Relaxed structures: Imma SiB3(010) on I4/m Ba2CaWO6(112)

1 cell of SiB3(010) on 1 of Ba2CaWO6(112), with [001] along [11-1]; the film is strained by +0.3% and −4.4% in the plane and +0.9% along its normal. The learned potential PET-MAD placed the film on the substrate, for up to three pairs of terminations. DFT then relaxed up to 6 Å on each side of the interface, with the rest of the substrate held and the rest of the film rigid, and the same atoms of each slab alone.

The strained slab of Imma SiB3(010) alone (96 B and 32 Si atoms), relaxed in r2SCAN+rVV10:
128
Lattice="5.9258 0 0 0 8.3789 0 0 0 40.32" pbc="T T F"
Si 1.368 4.589 7.229
Si 5.052 4.802 7.942
Si 4.387 6.981 8.51
Si 1.442 2.832 8.696
B 4.433 1.354 9.239
B 4.456 3.228 9.203
B 1.437 5.503 9.174
B 1.412 7.203 9.456
B 3.05 2.303 9.665
B 5.812 2.255 9.741
B 2.87 6.495 9.708
B 5.902 6.443 9.759
B 3.454 0.839 10.602
B 5.33 0.815 10.648
B 3.495 3.734 10.621
B 2.403 5.018 10.615
B 5.357 3.708 10.665
B 0.52 4.995 10.667
B 0.483 7.92 10.686
B 2.354 7.943 10.653
B 3.026 2.284 11.501
B 2.829 6.481 11.517
B 5.763 2.249 11.553
B 0.081 6.447 11.565
B 4.388 1.347 12.053
B 4.404 3.183 12.057
B 1.463 5.545 12.05
B 1.438 7.386 12.081
Si 1.428 2.264 12.623
Si 4.424 6.468 12.638
Si 1.777 0.019 13.802
Si 4.079 0.344 13.803
Si 4.075 4.212 13.801
Si 1.773 4.538 13.802
Si 1.419 2.276 14.98
Si 4.428 6.466 14.981
B 4.406 1.361 15.543
B 4.404 3.197 15.542
B 1.444 5.55 15.544
B 1.444 7.386 15.543
B 3.03 2.278 16.084
B 5.762 2.279 16.066
B 0.087 6.468 16.066
B 2.819 6.468 16.087
B 3.477 0.818 16.973
B 5.336 0.819 16.958
B 3.472 3.738 16.974
B 5.337 3.738 16.958
B 0.514 5.008 16.96
B 2.373 5.008 16.975
B 0.51 7.927 16.959
B 2.375 7.927 16.975
B 5.781 2.279 17.846
B 0.066 6.468 17.849
B 3.048 2.278 17.866
B 2.799 6.468 17.868
B 4.406 1.363 18.39
B 4.406 3.195 18.387
B 1.442 5.551 18.392
B 1.442 7.385 18.39
Si 1.464 2.279 18.954
Si 4.381 6.469 18.955
Si 1.112 0.022 20.129
Si 4.736 0.349 20.13
Si 4.74 4.208 20.13
Si 1.116 4.534 20.131
Si 1.465 2.276 21.309
Si 4.382 6.466 21.308
B 4.407 1.36 21.872
B 4.407 3.197 21.872
B 1.443 5.55 21.87
B 1.441 7.386 21.87
B 3.05 2.278 22.394
B 5.782 2.278 22.415
B 0.067 6.467 22.412
B 2.799 6.469 22.394
B 3.477 0.818 23.288
B 5.336 0.819 23.303
B 3.473 3.738 23.287
B 5.338 3.738 23.303
B 0.514 5.007 23.301
B 2.373 5.008 23.286
B 0.509 7.927 23.302
B 2.374 7.928 23.286
B 3.029 2.278 24.177
B 5.762 2.278 24.196
B 0.086 6.467 24.194
B 2.818 6.468 24.174
B 4.405 1.362 24.72
B 4.405 3.196 24.718
B 1.444 5.553 24.718
B 1.443 7.385 24.715
Si 1.418 2.28 25.283
Si 4.427 6.468 25.282
Si 1.777 0.019 26.458
Si 4.079 0.344 26.459
Si 4.075 4.212 26.457
Si 1.773 4.538 26.458
Si 1.416 2.275 27.622
Si 4.431 6.463 27.624
B 4.382 1.38 28.191
B 4.389 3.212 28.193
B 1.465 5.531 28.206
B 1.454 7.362 28.191
B 3.013 2.298 28.74
B 5.755 2.284 28.69
B 0.095 6.443 28.696
B 2.832 6.465 28.749
B 3.458 0.822 29.611
B 5.334 0.813 29.557
B 3.491 3.744 29.648
B 5.337 3.739 29.596
B 0.51 4.998 29.613
B 0.493 7.92 29.569
B 2.362 7.933 29.61
B 2.39 5.012 29.658
B 3.03 2.273 30.55
B 5.837 2.261 30.476
B 0.019 6.472 30.479
B 2.811 6.504 30.547
B 4.45 3.05 30.886
B 1.415 5.667 30.915
B 4.434 1.315 31.046
B 1.4 7.407 31.045
Si 4.391 6.901 31.612
Si 1.463 2.237 31.682
Si 0.898 0.283 32.603
Si 4.497 0.316 32.974

The interface (96 B, 14 Ba, 7 Ca, 42 O, 32 Si and 7 W atoms), relaxed in r2SCAN+rVV10:
198
Lattice="5.9258 0 0 0 8.3789 0 0 0 60.48" pbc="T T F"
O 1.465 4.168 7.047
O 4.47 4.214 7.047
W 0.003 4.184 8.109
O 5.894 2.238 8.3
O 0.042 6.133 8.315
Ba 2.973 2.39 8.396
Ba 2.961 5.981 8.394
Ca 0.005 8.377 8.379
O 1.362 4.155 9.684
O 4.578 4.201 9.682
O 1.643 0.049 9.787
O 4.29 8.356 9.787
O 3.009 1.911 11.238
Ba 0.008 2.188 11.167
Ba 0.006 6.189 11.17
O 2.92 6.461 11.184
W 2.968 8.374 11.218
Ca 2.969 4.187 11.258
O 1.609 0 12.564
O 4.326 8.325 12.564
O 1.363 4.189 12.81
O 4.572 4.244 12.81
O 5.892 2.269 14.13
Ca 0.004 0 14.169
Ba 2.967 2.095 14.169
W 0.004 4.189 14.169
O 0.042 6.11 14.207
Ba 2.967 6.284 14.169
O 1.362 4.135 15.527
O 4.571 4.189 15.527
O 4.325 0 15.773
O 1.608 0.054 15.773
W 2.966 0 17.131
Ba 0.003 2.095 17.131
Ca 2.966 4.189 17.131
Ba 0.003 6.284 17.131
O 2.928 6.458 17.093
O 3.004 1.921 17.17
O 1.607 0 18.49
O 4.324 8.325 18.49
O 1.361 4.189 18.736
O 4.57 4.244 18.736
Ca 0.002 0 20.094
Ba 2.965 2.095 20.094
O 5.89 2.269 20.056
W 0.002 4.189 20.094
O 0.04 6.11 20.133
Ba 2.965 6.284 20.094
O 1.36 4.135 21.453
O 4.569 4.189 21.453
O 4.323 0 21.699
O 1.606 0.054 21.699
O 2.981 6.425 22.924
Ba 5.89 2.006 22.957
Ba 5.901 6.338 22.999
O 2.935 1.911 23.105
Ca 2.924 4.199 23.083
W 2.962 8.331 23.067
O 1.636 8.208 24.401
O 4.37 8.342 24.361
O 4.643 4.243 24.606
O 1.605 4.378 25.118
O 0.185 2.318 25.68
Ba 2.973 2.108 25.843
W 5.846 4.165 25.97
Ca 0.054 8.361 25.981
O 5.811 6.027 26.166
Ba 3.013 6.347 26.332
O 4.819 3.776 27.539
Si 4.268 0.493 28.134
Si 1.862 0.401 28.168
O 1.672 4.927 28.644
Si 4.624 2.68 28.982
Si 1.614 6.592 29.255
B 1.651 1.838 29.68
B 1.646 3.85 29.709
B 4.564 7.813 29.793
B 4.566 6.139 30.05
B 0.268 2.796 30.175
B 3.023 2.843 30.193
B 0.054 6.906 30.329
B 3.163 6.895 30.391
B 0.702 1.323 31.097
B 2.582 1.336 31.11
B 3.647 0.025 31.191
B 5.541 0.022 31.161
B 0.693 4.2 31.179
B 2.552 4.212 31.206
B 3.654 5.461 31.299
B 5.518 5.457 31.26
B 0.251 2.746 32.015
B 2.998 2.761 32.037
B 0.045 6.944 32.105
B 3.236 6.949 32.153
B 1.635 1.821 32.548
B 1.625 3.653 32.592
B 4.6 7.882 32.599
B 4.597 6.03 32.671
Si 4.577 2.745 33.143
Si 1.646 6.938 33.201
Si 4.941 0.483 34.345
Si 1.317 0.81 34.344
Si 1.321 4.677 34.347
Si 4.945 5.003 34.345
Si 4.587 2.745 35.523
Si 1.669 6.935 35.525
B 1.645 1.824 36.085
B 1.648 3.661 36.086
B 4.612 6.014 36.087
B 4.612 7.851 36.088
B 0.271 2.744 36.628
B 3.004 2.742 36.609
B 0.06 6.933 36.63
B 3.254 6.933 36.61
B 3.681 0.014 37.503
B 5.54 0.013 37.519
B 0.714 1.284 37.517
B 2.579 1.283 37.501
B 0.719 4.204 37.517
B 2.578 4.202 37.501
B 3.678 5.473 37.502
B 5.543 5.473 37.518
B 0.29 2.744 38.41
B 3.023 2.743 38.39
B 0.04 6.933 38.411
B 3.234 6.932 38.392
B 1.648 1.826 38.931
B 1.648 3.658 38.934
B 4.609 6.015 38.933
B 4.609 7.849 38.935
Si 4.632 2.743 39.497
Si 1.623 6.931 39.498
Si 4.283 0.487 40.675
Si 1.982 0.813 40.673
Si 1.978 4.673 40.673
Si 4.28 4.999 40.672
Si 4.632 2.745 41.853
Si 1.624 6.934 41.851
B 1.649 1.825 42.415
B 1.649 3.661 42.416
B 4.608 6.014 42.413
B 4.61 7.85 42.414
B 0.291 2.743 42.938
B 0.041 6.932 42.937
B 3.023 2.743 42.958
B 3.234 6.933 42.956
B 3.682 0.014 43.845
B 5.541 0.013 43.83
B 0.715 1.284 43.83
B 2.58 1.284 43.846
B 0.718 4.203 43.831
B 2.578 4.202 43.847
B 3.677 5.473 43.845
B 5.542 5.473 43.829
B 0.271 2.743 44.72
B 3.003 2.743 44.739
B 0.06 6.932 44.718
B 3.253 6.933 44.738
B 1.647 1.826 45.261
B 1.647 3.659 45.263
B 4.611 6.016 45.259
B 4.611 7.847 45.262
Si 4.586 2.742 45.826
Si 1.669 6.932 45.825
Si 4.941 0.483 47.001
Si 1.317 0.81 47
Si 1.321 4.677 47.003
Si 4.945 5.003 47.001
Si 4.583 2.746 48.165
Si 1.673 6.937 48.168
B 1.631 1.81 48.737
B 1.624 3.642 48.735
B 4.622 6.038 48.735
B 4.633 7.869 48.749
B 2.996 2.738 49.233
B 3.262 6.957 49.239
B 0.255 2.724 49.283
B 0.074 6.936 49.292
B 2.579 1.283 50.14
B 2.575 4.209 50.1
B 3.661 5.48 50.113
B 3.678 0.023 50.156
B 5.557 0.009 50.201
B 0.733 1.277 50.191
B 0.7 4.199 50.154
B 5.53 5.468 50.154
B 3.079 2.76 51.019
B 3.187 6.928 51.022
B 0.272 2.748 51.093
B 0.052 6.896 51.091
B 1.692 1.972 51.429
B 4.582 7.733 51.458
B 1.676 3.706 51.59
B 4.567 5.993 51.589
Si 4.63 2.784 52.225
Si 1.633 6.5 52.155
Si 4.065 4.738 53.146
Si 1.738 4.706 53.518
